Relaxed point defects in KCsAgSeBr (Cmc21)

Each is one defect in a periodic cell, named by the atoms that it adds and removes. Nearby atoms may have rearranged, and its site needn't be the most stable one. Unless it was free, the lattice is the bulk crystal's, which may come from another functional.

One Se vacancy (Ag10Br10Cs10K10Se9, charge +2), relaxed in r2SCAN+rVV10:
49
Lattice="-9.0697 0 8.0191 -2.2674 9.2326 -8.0191 -2.2674 -9.2326 -8.0191" pbc="T T T"
Br -4.482 0.185 -14.048
K -4.56 -2.354 -12.096
Br -9.177 0.041 -10.164
Br -4.556 0.121 -10.083
Ag -4.543 4.621 -9.903
Se -4.526 -4.691 -9.484
Cs -6.914 -1.748 -8.212
K -8.926 2.285 -8.064
K -4.455 2.26 -7.786
Ag -5.174 -4.523 -7.109
Ag -9.079 -4.512 -6.776
Ag -6.749 4.69 -6.727
Ag -2.276 4.704 -6.72
Br -4.502 -0.316 -6.04
Br -9.071 -0.044 -6.033
Se -4.518 4.675 -5.382
Se -6.867 -4.572 -5.312
Se -9.007 4.663 -5.309
Cs -2.263 1.822 -4.152
Cs -4.587 -7.323 -4.054
Cs -6.727 1.808 -4.112
K -4.567 -2.605 -3.958
K -9.079 -2.421 -4.016
Cs -11.269 1.921 -4.024
K -6.768 6.777 -4.03
Ag -11.385 -4.657 -2.856
Ag -4.55 4.547 -2.762
Ag -6.892 -4.721 -2.694
Ag -8.973 4.521 -2.687
Br -4.422 -0.056 -2.139
Br -9.02 0.082 -2.06
Se -9.157 -4.705 -1.433
Se -6.769 4.55 -1.361
Se -4.659 -4.679 -1.325
Se -11.219 4.563 -1.334
Cs -11.341 -1.889 -0.237
K -11.364 -6.747 -0.121
Cs -6.713 -1.721 -0.127
K -4.727 2.29 -0.119
Cs -9.088 7.424 -0.046
Cs -2.201 -1.69 0.078
K -9.05 2.417 0.067
Ag -8.448 -4.519 0.927
Br -9.14 -0.186 1.927
Br -4.545 -0.006 1.989
Se -9.068 4.727 2.6
Cs -6.896 1.838 3.86
K -8.967 -2.478 4.073
Br -9.085 0.036 5.946

One Se vacancy (Ag10Br10Cs10K10Se9), loosely relaxed in r2SCAN+rVV10:
49
Lattice="-9.0697 0 8.0191 -2.2674 9.2326 -8.0191 -2.2674 -9.2326 -8.0191" pbc="T T T"
Br -4.489 0.044 -14.134
K -4.531 -2.424 -12.083
Br -9.039 0.136 -10.053
Br -4.622 0.141 -10.137
Ag -4.558 4.574 -9.983
Se -4.471 -4.641 -9.399
Cs -6.745 -1.93 -8.092
K -9.271 2.559 -7.958
K -4.65 2.298 -7.815
Ag -8.961 -4.555 -6.689
Ag -3.637 -4.519 -6.679
Ag -2.295 4.66 -6.748
Ag -6.869 4.691 -6.625
Br -9.04 -0.005 -6.101
Br -4.457 -0.217 -5.995
Se -6.651 -4.514 -5.412
Se -9.185 4.7 -5.399
Se -4.537 4.691 -5.375
Cs -4.522 -7.238 -4.127
K -9.039 -2.438 -4.073
Cs -6.736 1.874 -4.104
Cs -2.26 1.868 -4.115
Cs -11.36 1.973 -4.132
K -6.812 6.82 -3.977
K -4.472 -2.566 -3.92
Ag -11.34 -4.652 -2.833
Ag -6.948 -4.698 -2.825
Ag -8.936 4.543 -2.819
Ag -4.483 4.556 -2.706
Br -9.012 0.111 -2.145
Br -4.508 0.052 -2.015
Se -9.135 -4.662 -1.377
Se -11.223 4.504 -1.368
Se -4.68 -4.693 -1.297
Se -6.757 4.544 -1.348
K -11.374 -6.997 -0.369
Cs -11.349 -1.697 -0.343
Cs -6.874 -1.914 -0.065
Cs -9.018 7.348 -0.119
Cs -2.283 -1.783 0.043
K -8.975 2.45 -0.008
K -4.366 2.55 0.046
Ag -10.004 -4.566 1.236
Br -9.149 -0.09 1.91
Br -4.566 -0.002 1.963
Se -9.053 4.704 2.56
K -9.251 -2.673 3.853
Cs -6.846 1.845 3.879
Br -9.09 -0.233 5.792

One Se vacancy (Ag10Br10Cs10K10Se9, charge +1, atomic moments summing to 0.4 μB), relaxed in r2SCAN+rVV10:
49
Lattice="-9.0697 0 8.0191 -2.2674 9.2326 -8.0191 -2.2674 -9.2326 -8.0191" pbc="T T T"
Br -4.492 0.111 -14.069
K -4.54 -2.382 -12.077
Br -9.148 0.05 -10.141
Br -4.556 0.102 -10.077
Ag -4.525 4.606 -10.148
Se -4.523 -4.686 -9.495
Cs -6.881 -1.781 -8.18
K -2.291 -6.705 -8.072
K -9.02 2.365 -8.044
K -4.478 2.333 -7.852
Ag -5.023 -4.534 -7.044
Ag -9.071 -4.527 -6.76
Ag -6.77 4.673 -6.709
Ag -2.271 4.695 -6.704
Br -9.068 -0.031 -6.052
Br -4.521 -0.235 -6.046
Se -4.517 4.679 -5.374
Se -6.848 -4.577 -5.326
Se -9.029 4.665 -5.322
Cs -4.556 -7.308 -4.076
Cs -6.743 1.823 -4.106
Cs -2.263 1.828 -4.137
K -4.479 -2.632 -4.015
K -9.06 -2.426 -4.021
Cs -11.303 1.939 -4.044
K -6.782 6.774 -4.029
Ag -11.348 -4.663 -2.829
Ag -4.558 4.554 -2.751
Ag -6.854 -4.71 -2.696
Ag -9 4.533 -2.7
Br -4.453 -0.064 -2.135
Br -9.019 0.077 -2.06
Se -9.125 -4.688 -1.419
Se -6.776 4.549 -1.359
Se -4.619 -4.704 -1.316
Se -11.236 4.557 -1.317
Cs -11.338 -1.901 -0.185
Cs -6.747 -1.8 -0.115
K -4.66 2.329 -0.111
Cs -9.085 7.41 -0.062
Cs -2.212 -1.763 0.031
K -9.044 2.435 0.047
Ag -8.706 -4.511 1.075
Br -9.111 -0.136 1.93
Br -4.546 -0.017 1.969
Se -9.061 4.721 2.608
Cs -6.87 1.845 3.877
K -9.049 -2.511 4.036
Br -9.079 0.047 5.958
